Relaxed crystal structures

VNi4P16 (C2/c), relaxed in r2SCAN:
{"group": "C2/c", "cell": {"a": 19.515, "b": 5.65, "c": 11.068, "beta": 100.98}, "sites": [["V", "4e", 0, 0.1068, 0.25], ["Ni", "8f", 0.1063, 0.4051, 0.5744], ["Ni", "8f", 0.2495, 0.0566, 0.1289], ["P", "8f", 0.0038, 0.2337, 0.6078], ["P", "8f", 0.0603, 0.4459, 0.3668], ["P", "8f", 0.061, 0.218, 0.0824], ["P", "8f", 0.1189, 0, 0.8373], ["P", "8f", 0.1405, 0.3704, 0.7812], ["P", "8f", 0.1412, 0.0372, 0.542], ["P", "8f", 0.2126, 0.4359, 0.0538], ["P", "8f", 0.2208, 0.1642, 0.3123]]}

MoNiP2 (P63/mmc), relaxed in r2SCAN:
{"group": "P6_3/mmc", "cell": {"a": 3.333, "c": 11.124}, "sites": [["Ni", "2a", 0, 0, 0], ["Mo", "2b", 0, 0, 0.25], ["P", "4f", "1/3", "2/3", 0.1121]]}

CoNi3P12 (R-3), relaxed in r2SCAN:
{"group": "R-3", "cell": {"a": 10.963, "c": 6.755}, "sites": [["Co", "3b", 0, 0, 0.5], ["Ni", "9d", 0.5, 0, 0.5], ["P", "18f", 0.1625, 0.9766, 0.3338], ["P", "18f", 0.0705, 0.7861, 0.1412]]}

FeNiP2 (P21/m), relaxed in PBEsol:
{"group": "P2_1/m", "cell": {"a": 4.995, "b": 3.271, "c": 5.559, "beta": 89.46}, "sites": [["Fe", "2e", 0.0035, 0.25, 0.1976], ["Ni", "2e", 0.5048, 0.25, 0.3014], ["P", "2e", 0.1774, 0.25, 0.5802], ["P", "2e", 0.7059, 0.25, 0.9168]]}

NiAsP (P213), relaxed in r2SCAN:
{"group": "P2_13", "cell": {"a": 5.596}, "sites": [["Ni", "4a", 0.9903, 0.9903, 0.9903], ["P", "4a", 0.3812, 0.3812, 0.3812], ["As", "4a", 0.6192, 0.6192, 0.6192]]}

Ni2SiP3 (P21), relaxed in PBEsol:
{"group": "P2_1", "cell": {"a": 5.479, "b": 5.488, "c": 5.335, "beta": 92.06}, "sites": [["Ni", "2a", 0.0067, 0, 0.7501], ["Ni", "2a", 0.499, 0.4927, 0.7377], ["Si", "2a", 0.3738, 0.3736, 0.1378], ["P", "2a", 0.8837, 0.1161, 0.361], ["P", "2a", 0.625, 0.6226, 0.3598], ["P", "2a", 0.1195, 0.8794, 0.1384]]}

WNi4P16 (C2/c), relaxed in r2SCAN:
{"group": "C2/c", "cell": {"a": 19.625, "b": 5.683, "c": 11.117, "beta": 101}, "sites": [["W", "4e", 0, 0.1052, 0.25], ["Ni", "8f", 0.1062, 0.4048, 0.5748], ["Ni", "8f", 0.2495, 0.056, 0.1286], ["P", "8f", 0.0038, 0.2372, 0.6067], ["P", "8f", 0.0617, 0.4483, 0.3684], ["P", "8f", 0.0622, 0.2185, 0.0805], ["P", "8f", 0.1209, 0.0046, 0.8397], ["P", "8f", 0.141, 0.3726, 0.7812], ["P", "8f", 0.1419, 0.0389, 0.5431], ["P", "8f", 0.2132, 0.4355, 0.0542], ["P", "8f", 0.2211, 0.1622, 0.3123]]}

NbNiP8 (P-31c), relaxed in PBEsol:
{"group": "P-31c", "cell": {"a": 6.237, "c": 8.81}, "sites": [["Nb", "2c", "1/3", "2/3", 0.25], ["Ni", "2b", 0, 0, 0], ["P", "12i", 0.2721, 0.3175, 0.6515], ["P", "4f", "1/3", "2/3", 0.5382]]}

TiNiP8 (P-31c), relaxed in PBEsol:
{"group": "P-31c", "cell": {"a": 6.211, "c": 8.757}, "sites": [["Ti", "2c", "1/3", "2/3", 0.25], ["Ni", "2b", 0, 0, 0], ["P", "12i", 0.2748, 0.3187, 0.6519], ["P", "4f", "1/3", "2/3", 0.5359]]}

ZrNiP8 (P-31c), relaxed in r2SCAN:
{"group": "P-31c", "cell": {"a": 6.428, "c": 9.065}, "sites": [["Zr", "2c", "1/3", "2/3", 0.25], ["Ni", "2b", 0, 0, 0], ["P", "12i", 0.2603, 0.3189, 0.6502], ["P", "4f", "1/3", "2/3", 0.548]]}

TiNiP8 (P-31c), relaxed in r2SCAN:
{"group": "P-31c", "cell": {"a": 6.292, "c": 8.863}, "sites": [["Ti", "2c", "1/3", "2/3", 0.25], ["Ni", "2b", 0, 0, 0], ["P", "12i", 0.2707, 0.3203, 0.652], ["P", "4f", "1/3", "2/3", 0.5399]]}

TiNbNi2P16 (P312), relaxed in r2SCAN:
{"group": "P312", "cell": {"a": 6.304, "c": 8.87}, "sites": [["Ti", "1c", "1/3", "2/3", 0], ["Nb", "1f", "2/3", "1/3", 0.5], ["Ni", "2g", 0, 0, 0.2504], ["P", "6l", 0.2717, 0.3202, 0.4023], ["P", "6l", 0.7317, 0.6805, 0.0985], ["P", "2h", "1/3", "2/3", 0.2908], ["P", "2i", "2/3", "1/3", 0.2101]]}

ScNbNi2P16 (P312), relaxed in r2SCAN:
{"group": "P312", "cell": {"a": 6.374, "c": 8.957}, "sites": [["Sc", "1c", "1/3", "2/3", 0], ["Nb", "1f", "2/3", "1/3", 0.5], ["Ni", "2g", 0, 0, 0.2524], ["P", "6l", 0.2716, 0.3193, 0.4042], ["P", "6l", 0.7438, 0.681, 0.1024], ["P", "2h", "1/3", "2/3", 0.3008], ["P", "2i", "2/3", "1/3", 0.2105]]}
